Relaxed surfaces of NaBaSnTaO6 (P42/mmc)

Miller indices refer to the conventional cell with roughly a = 5.7 Å, c = 16.1 Å. A slab's termination, or an adsorbate's site, needn't be the most stable one. Unless it was free, the lattice is the bulk crystal's, which may come from another functional.

A (114) slab (16 Ba, 16 Na, 96 O, 16 Sn and 16 Ta atoms), relaxed in r2SCAN with the first 64 atoms held:
160
Lattice="8.0818 0 0 0 22.8714 0 0 0 27.184" pbc="T T F"
Ba 2.02 2.846 12.143
Na 2.02 8.527 12.107
Ba 6.061 14.281 12.143
Na 6.061 19.963 12.107
Sn 0 0.006 12.163
O 2.057 0.006 12.163
Ta 4.041 0.006 12.163
O 6.024 0.006 12.163
Na 6.061 2.921 12.218
Sn 0 5.724 12.163
O 2.057 5.712 12.175
Ta 4.041 5.724 12.163
O 6.025 5.736 12.15
Ba 6.061 8.603 12.182
Sn 0 11.442 12.163
O 2.057 11.442 12.163
Ta 4.041 11.442 12.163
O 6.024 11.442 12.163
Na 2.02 14.357 12.218
O 6.025 17.148 12.175
Sn 0 17.16 12.163
O 2.057 17.172 12.15
Ta 4.041 17.16 12.163
Ba 2.02 20.039 12.182
O 4.041 1.411 13.566
O 0 1.464 13.619
O 0.017 4.27 13.618
O 4.024 4.322 13.566
O 4.041 7.128 13.565
O 0 7.181 13.618
O 0 9.988 13.618
O 4.041 10.04 13.566
O 4.041 12.847 13.566
O 0 12.9 13.619
O 8.064 15.706 13.618
O 4.058 15.758 13.566
O 0 18.617 13.618
O 4.041 18.564 13.565
O 0 21.424 13.618
O 4.041 21.476 13.566
Ta 0 2.868 15.021
O 1.984 2.881 15.009
Sn 4.041 2.868 15.021
O 6.098 2.856 15.034
Ba 2.02 5.747 15.041
Na 6.061 5.672 14.966
Ta 0 8.586 15.021
O 1.983 8.586 15.021
Sn 4.041 8.586 15.021
O 6.098 8.586 15.021
Ba 2.02 11.425 15.002
Ta 0 14.304 15.021
O 1.984 14.292 15.034
Sn 4.041 14.304 15.021
O 6.098 14.316 15.009
Na 2.02 17.107 14.966
Ba 6.061 17.183 15.041
Ta 0 20.022 15.021
O 1.983 20.022 15.021
Sn 4.041 20.022 15.021
O 6.098 20.022 15.021
Ba 6.061 22.861 15.002
Na 2.02 0.065 15.077
Na 6.061 11.501 15.077
O 8.051 1.517 7.947
O 0.031 12.953 7.947
O 0.053 7.206 7.962
O 7.975 10.077 8.038
O 8.029 18.642 7.962
O 0.107 21.513 8.038
O 0.317 4.353 8.075
O 7.764 15.789 8.075
O 5.846 2.941 8.69
O 2.235 14.377 8.69
Ba 6.408 5.666 8.922
Ba 1.674 17.102 8.922
Ba 6.328 0.109 9.049
O 2.146 8.726 9.041
Ba 1.754 11.545 9.049
O 5.936 20.161 9.041
Ta 0.314 2.859 9.099
O 5.904 8.421 9.124
Ta 0.023 8.617 9.093
Ta 7.768 14.294 9.099
O 2.178 19.857 9.124
Ta 8.059 20.053 9.093
Na 1.532 0.006 9.195
O 2.248 2.536 9.198
Na 6.55 11.442 9.195
O 5.834 13.972 9.198
Na 1.556 5.908 9.307
Na 6.525 17.344 9.307
Sn 4.127 2.904 9.504
Sn 4.017 8.632 9.511
Sn 3.955 14.34 9.504
Sn 4.065 20.068 9.511
O 4.127 10.287 10.548
O 3.955 21.723 10.548
O 3.974 4.537 10.568
O 4.108 15.973 10.568
O 8.079 1.454 10.692
O 8.07 4.2 10.75
O 8.051 7.167 10.703
O 0.003 12.89 10.692
O 0.012 15.635 10.75
O 0.03 18.603 10.703
O 0.002 9.945 10.765
O 8.08 21.38 10.765
O 4.236 1.553 10.899
O 3.935 7.245 10.868
O 3.846 12.989 10.899
O 4.146 18.681 10.868
O 0.105 1.347 16.316
O 7.887 7.039 16.285
O 7.976 12.783 16.316
O 0.195 18.475 16.285
O 4.053 4.393 16.434
O 4.042 10.084 16.419
O 4.029 15.829 16.434
O 4.039 21.519 16.419
O 4.071 1.425 16.481
O 4.044 7.138 16.492
O 4.01 12.861 16.481
O 4.038 18.574 16.492
O 0.067 4.056 16.616
O 0.086 9.741 16.636
O 8.015 15.491 16.616
O 7.996 21.177 16.636
Sn 7.996 5.689 17.68
Sn 8.058 11.396 17.673
Sn 0.086 17.124 17.68
Sn 0.024 22.832 17.673
Na 2.484 2.684 17.877
Na 5.597 14.12 17.877
O 1.793 6.056 17.986
Na 2.509 8.587 17.989
O 6.289 17.492 17.986
Na 5.573 20.022 17.989
O 6.218 0.171 18.06
Ta 3.727 5.734 18.085
Ba 5.795 8.483 18.135
O 6.187 11.303 18.143
Ta 4.064 11.411 18.091
O 1.863 11.607 18.06
Ta 4.355 17.17 18.085
Ba 2.287 19.919 18.135
O 1.895 22.738 18.143
Ta 4.018 22.847 18.091
Ba 5.715 2.926 18.262
Ba 2.367 14.362 18.262
O 6.276 5.652 18.494
O 1.806 17.087 18.494
O 3.723 4.24 19.109
O 3.934 9.951 19.146
O 4.358 15.675 19.109
O 4.148 21.387 19.146
O 3.988 1.386 19.222
O 4.072 7.075 19.237
O 4.094 12.822 19.222
O 4.01 18.511 19.237

A (001) slab (4 Ba, 4 Na, 24 O, 4 Sn and 4 Ta atoms), relaxed in r2SCAN with the first 20 atoms held:
40
Lattice="5.7147 0 0 0 5.7147 0 0 0 29.9954" pbc="T T F"
Sn 0 0 11.945
O 1.467 1.442 11.945
O 4.248 1.442 11.945
Ta 2.857 2.857 11.945
O 1.467 4.272 11.945
O 4.248 4.272 11.945
Na 0 2.857 13.889
O 2.857 2.857 13.93
O 0 0 14.005
Ba 2.857 0 13.996
Ta 0 0 15.991
O 1.403 1.403 15.991
O 4.312 1.403 15.991
Sn 2.857 2.857 15.991
O 1.403 4.312 15.991
O 4.312 4.312 15.991
O 0 0 17.977
Ba 0 2.857 17.986
Na 2.857 0 18.092
O 2.857 2.857 18.052
O 1.394 1.371 7.805
O 4.321 1.371 7.805
O 1.394 4.344 7.805
O 4.321 4.344 7.805
Sn 2.857 2.857 7.89
Ta 0 0 7.989
O 0 0 9.854
Ba 2.857 0 9.877
O 2.857 2.857 9.914
Na 0 2.857 10.036
O 1.436 1.471 20.023
O 4.279 1.471 20.023
O 1.436 4.244 20.023
O 4.279 4.244 20.023
Sn 0 0 20.101
Ta 2.857 2.857 20.124
Na 2.857 0 21.6
O 2.857 2.857 22.006
O 0 0 22.106
Ba 0 2.857 22.136

A (111) slab (12 Ba, 12 Na, 72 O, 12 Sn and 12 Ta atoms), relaxed in r2SCAN with the first 50 atoms held:
120
Lattice="8.0818 0 0 4.0409 16.6784 0 0 0 28.9866" pbc="T T F"
O 4.041 2.915 12.266
O 8.082 2.987 12.284
Ba 6.061 11.262 12.268
Na 10.102 11.366 12.294
O 1.984 4.917 12.748
O 4.058 13.261 12.729
Sn 4.041 4.913 12.765
O 6.098 4.908 12.782
Ta 8.082 4.913 12.765
O 8.064 13.243 12.8
O 8.082 6.838 13.246
Na 10.102 15.138 13.236
O 4.041 6.91 13.264
Ba 6.061 15.241 13.262
O 4.041 0.507 13.709
Ta 4.041 8.837 13.745
O 6.024 8.837 13.745
Sn 8.082 8.837 13.745
O 10.139 8.837 13.745
O 8.082 0.489 13.781
Ba 6.061 2.434 14.228
O 4.041 10.764 14.226
O 8.082 10.837 14.244
Na 2.02 2.537 14.254
O 8.064 4.432 14.69
Sn 4.041 12.762 14.725
O 6.098 12.766 14.708
Ta 8.082 12.762 14.725
O 10.066 12.758 14.742
O 4.058 4.414 14.76
Na 2.02 6.309 15.196
Ba 6.061 6.412 15.222
O 8.082 14.688 15.206
O 4.041 14.76 15.224
O 1.983 0.009 15.705
Sn 4.041 0.009 15.705
O 6.098 0.009 15.705
Ta 8.082 0.009 15.705
O 8.082 8.339 15.741
O 4.041 8.357 15.669
O 8.082 1.936 16.186
O 4.041 2.008 16.204
Ba 10.102 10.283 16.188
Na 6.061 10.387 16.214
O 8.099 12.282 16.65
O 2.057 3.929 16.702
Ta 4.041 3.933 16.685
O 6.025 3.938 16.668
Sn 8.082 3.933 16.685
O 4.024 12.264 16.721
O 7.898 10.602 8.038
Ba 9.853 12.315 8.315
Na 6.388 12.552 8.704
O 8.261 14.224 8.825
O 3.834 14.429 8.925
Ba 10.106 16.396 9.241
O 8.22 7.964 9.348
O 10.306 9.828 9.415
Na 6.018 16.294 9.621
O 8.198 1.368 9.74
Ta 7.857 9.715 9.657
O 5.889 9.396 9.796
O 3.936 1.382 9.859
Sn 4.044 10.004 9.982
O 4.382 11.923 9.987
Ba 2.01 3.44 10.267
O 7.93 11.735 10.404
Na 6.405 6.876 10.646
Na 5.987 3.572 10.737
Ta 4.013 13.873 10.694
O 3.979 5.342 10.793
O 10.19 13.42 10.834
Sn 8.128 13.756 10.772
O 6.019 13.949 10.826
O 8.122 5.279 10.897
Ba 1.916 7.263 11.11
O 3.837 15.661 11.41
O 8.284 15.718 11.391
Ta 4.049 1.003 11.694
Sn 8.079 1.029 11.688
O 2.059 0.898 11.84
O 6.027 1.123 11.757
O 8.132 9.394 11.751
O 3.919 9.44 11.867
Na 6.066 14.182 16.892
Ba 10.118 14.225 17.131
O 8.088 5.864 17.272
O 4.061 5.796 17.51
Sn 4.031 7.916 17.588
Na 6.053 1.596 17.677
O 6.028 7.781 17.706
O 4.006 16.23 17.681
O 2.039 7.789 17.816
Ta 8.04 7.895 17.819
O 8.111 16.188 17.761
Ba 1.956 1.42 18.111
O 8.078 9.812 18.188
O 4.038 9.869 18.258
Ta 4.093 11.797 18.523
O 4.24 3.13 18.576
Sn 8.061 11.759 18.577
Na 6.216 5.57 18.738
O 6.011 11.752 18.713
O 10.161 11.768 18.656
O 7.959 3.313 18.781
O 4.022 13.619 19.244
O 8.101 13.638 19.313
Ba 1.722 5.473 19.471
O 8.005 7.206 19.518
Ta 8.076 15.548 19.513
Sn 4.036 15.621 19.591
O 6.109 15.581 19.574
O 10.057 15.54 19.653
O 8.165 0.802 20.432
Sn 4.082 2.432 20.419
O 2.219 2.897 20.504
O 4.038 0.487 20.56
Ta 7.815 2.735 20.57
O 5.936 2.808 20.929
O 8.293 4.155 21.516

A (001) slab (8 Ba, 8 Na, 48 O, 8 Sn and 8 Ta atoms), relaxed in r2SCAN with the first 34 atoms held:
80
Lattice="5.7147 0 0 0 11.4294 0 0 0 32.0969" pbc="T T F"
Ta 0 0 14.005
O 1.403 1.403 14.005
O 4.312 1.403 14.005
Sn 2.857 2.857 14.005
O 1.403 4.312 14.005
O 4.312 4.312 14.005
Ta 0 5.715 14.005
O 1.403 7.117 14.005
O 4.312 7.117 14.005
Sn 2.857 8.572 14.005
O 1.403 10.027 14.005
O 4.312 10.027 14.005
O 0 0 15.991
Ba 0 2.857 15.999
O 0 5.715 15.991
Ba 0 8.572 15.999
Na 2.857 0 16.106
O 2.857 2.857 16.066
Na 2.857 5.715 16.106
O 2.857 8.572 16.066
Sn 0 0 18.05
O 1.442 1.467 18.05
O 4.272 1.467 18.05
Ta 2.857 2.857 18.05
O 1.442 4.248 18.05
O 4.272 4.248 18.05
Sn 0 5.715 18.05
O 1.442 7.182 18.05
O 4.272 7.182 18.05
Ta 2.857 8.572 18.05
O 1.442 9.963 18.05
O 4.272 9.963 18.05
Na 2.857 0 19.994
Na 2.857 5.715 19.994
Ba 2.857 11.276 7.841
O 0 11.162 7.894
O 2.857 8.77 7.999
Na 0 8.809 8.381
Sn 0 0.048 9.838
O 1.549 1.491 9.8
O 4.166 1.491 9.8
Ta 2.857 8.52 9.822
O 1.469 4.266 9.866
O 4.246 4.266 9.866
O 1.396 7.132 9.883
O 4.319 7.132 9.883
Sn 0 5.671 10.03
Ta 2.857 2.906 10.099
O 1.479 9.973 10.053
O 4.236 9.973 10.053
Na 0 8.715 11.742
O 2.857 2.864 11.946
Ba 2.857 11.314 11.947
O 0 0.133 11.974
O 0 5.637 12.028
Ba 2.857 5.826 11.977
O 2.857 8.498 11.965
Na 0 2.722 12.071
O 2.857 8.615 20.034
O 2.857 2.746 20.058
Ba 0 2.961 20.122
O 0 5.819 20.089
Ba 0 8.474 20.138
O 0 11.4 20.101
O 1.405 4.355 21.974
O 4.31 4.355 21.974
Sn 2.857 8.629 22.04
Ta 0 11.415 21.953
O 1.315 1.386 22.18
O 4.4 1.386 22.18
Sn 2.857 2.8 22.184
Ta 0 5.722 22.222
O 1.457 7.172 22.25
O 4.258 7.172 22.25
O 1.391 10.036 22.176
O 4.324 10.036 22.176
Na 0 3.023 23.773
O 2.857 3.134 24.114
O 0 5.466 24.06
Ba 2.857 5.53 24.177
